Relaxed structures from a DFT study of Co at the (11-21)[1-100] symmetric tilt grain boundary in hcp Ru

They can include metastable forms and reference structures, such as a clean host or a free molecule. Learned potentials proposed many of the starting structures, and made any amorphous part.

A slab (CoRu160, net moment 2 μB), relaxed in r2SCAN with the first 28 atoms held:
161
Lattice="9.3673 0 0 -4.6836 8.9433 0 0 0 37.85" pbc="T T F"
Ru 1.324 0.808 16.659
Ru 6.008 0.808 16.659
Ru -1.018 5.279 16.659
Ru 3.666 5.279 16.659
Ru -0.171 2.824 17.26
Ru 4.512 2.824 17.26
Ru -2.513 7.295 17.26
Ru 2.17 7.295 17.26
Ru 3.639 0.375 17.881
Ru 8.323 0.375 17.881
Ru 1.298 4.847 17.881
Ru 5.981 4.847 17.881
Ru 2.342 2.521 18.608
Ru 7.025 2.521 18.608
Ru 0 6.993 18.608
Ru 4.683 6.993 18.608
Ru 1.017 0.392 19.326
Ru 5.701 0.392 19.326
Ru -1.324 4.863 19.326
Ru 3.359 4.863 19.326
Ru 0.151 2.844 19.934
Ru 4.834 2.844 19.934
Ru -2.191 7.316 19.934
Ru 2.492 7.316 19.934
Ru 3.34 0.829 20.549
Ru 8.024 0.829 20.549
Ru 0.998 5.301 20.549
Ru 5.682 5.301 20.549
Co -0.178 2.008 5.902
Ru 1.372 4.043 6.453
Ru 6.027 4.032 6.477
Ru -0.97 8.537 6.497
Ru 3.729 8.535 6.473
Ru 2.118 1.635 7.023
Ru 6.84 1.622 7.035
Ru 4.486 6.117 7.047
Ru -0.178 6.113 7.054
Ru -0.972 3.688 7.602
Ru 3.713 3.672 7.597
Ru -3.303 8.139 7.62
Ru 1.381 8.158 7.602
Ru 4.509 1.213 8.246
Ru -2.526 5.688 8.218
Ru 2.168 5.708 8.239
Ru -0.174 1.2 8.275
Ru 1.36 3.264 8.911
Ru 6.044 3.256 8.909
Ru -0.988 7.731 8.922
Ru 3.693 7.722 8.927
Ru 2.147 0.815 9.547
Ru 6.824 0.816 9.548
Ru -0.201 5.29 9.548
Ru 4.487 5.283 9.541
Ru -0.977 2.843 10.204
Ru 3.703 2.838 10.197
Ru -3.318 7.31 10.192
Ru 1.364 7.316 10.2
Ru -0.198 0.408 10.845
Ru 4.486 0.404 10.842
Ru -2.54 4.879 10.836
Ru 2.144 4.88 10.834
Ru 1.363 2.437 11.495
Ru 6.047 2.436 11.496
Ru -0.98 6.906 11.5
Ru 3.706 6.906 11.496
Ru -0.193 4.468 12.13
Ru 4.489 4.467 12.128
Ru -2.537 8.94 12.129
Ru 2.149 8.939 12.132
Ru -0.981 2.03 12.768
Ru 3.704 2.03 12.766
Ru -3.322 6.501 12.767
Ru 1.362 6.503 12.766
Ru 2.146 4.062 13.411
Ru 6.829 4.062 13.411
Ru -0.196 8.535 13.415
Ru 4.489 8.531 13.418
Ru 1.363 1.62 14.066
Ru 6.047 1.62 14.064
Ru -0.978 6.09 14.064
Ru 3.705 6.09 14.064
Ru -0.199 3.651 14.715
Ru 4.485 3.651 14.714
Ru -2.54 8.122 14.715
Ru 2.143 8.122 14.716
Ru 3.701 1.198 15.354
Ru 8.385 1.198 15.355
Ru 1.359 5.67 15.353
Ru 6.043 5.67 15.353
Ru 2.177 3.226 15.994
Ru 6.861 3.226 15.995
Ru -0.164 7.698 15.995
Ru 4.519 7.698 15.994
Ru 2.49 3.248 21.212
Ru 7.174 3.248 21.212
Ru 0.148 7.719 21.213
Ru 4.832 7.719 21.212
Ru 0.962 1.221 21.85
Ru 5.645 1.221 21.85
Ru -1.38 5.693 21.85
Ru 3.304 5.693 21.85
Ru 0.177 3.672 22.487
Ru 4.861 3.672 22.487
Ru -2.165 8.143 22.487
Ru 2.519 8.143 22.487
Ru 3.298 1.64 23.141
Ru 7.982 1.64 23.141
Ru 0.957 6.111 23.141
Ru 5.64 6.112 23.141
Ru 2.517 4.081 23.789
Ru 7.201 4.081 23.789
Ru 0.175 8.552 23.789
Ru 4.859 8.552 23.789
Ru 0.957 2.053 24.435
Ru 5.641 2.053 24.435
Ru -1.385 6.524 24.435
Ru 3.299 6.524 24.435
Ru 2.515 0.02 25.076
Ru 7.199 0.02 25.076
Ru 0.173 4.492 25.076
Ru 4.857 4.492 25.076
Ru 3.3 2.455 25.716
Ru 7.984 2.456 25.716
Ru 0.958 6.927 25.716
Ru 5.642 6.927 25.716
Ru 0.176 0.423 26.353
Ru 4.86 0.423 26.353
Ru -2.165 4.895 26.353
Ru 2.518 4.895 26.353
Ru 0.955 2.869 27.009
Ru 5.639 2.869 27.009
Ru -1.387 7.341 27.009
Ru 3.297 7.341 27.009
Ru 2.519 0.831 27.65
Ru 7.203 0.831 27.65
Ru 0.177 5.302 27.65
Ru 4.861 5.302 27.65
Ru -1.389 3.278 28.305
Ru 3.294 3.279 28.305
Ru -3.731 7.75 28.305
Ru 0.953 7.75 28.305
Ru 0.163 1.25 28.927
Ru 4.847 1.25 28.927
Ru -2.178 5.722 28.927
Ru 2.505 5.722 28.927
Ru 0.975 3.682 29.624
Ru 5.659 3.682 29.624
Ru -1.367 8.153 29.624
Ru 3.317 8.153 29.624
Ru 2.54 1.671 30.235
Ru 7.223 1.671 30.235
Ru 0.198 6.142 30.235
Ru 4.882 6.142 30.235
Ru -1.377 4.093 30.794
Ru 3.307 4.093 30.794
Ru -3.718 8.565 30.794
Ru 0.965 8.565 30.794
Ru 0.182 2.041 31.359
Ru 4.866 2.041 31.359
Ru -2.16 6.512 31.359
Ru 2.524 6.513 31.359
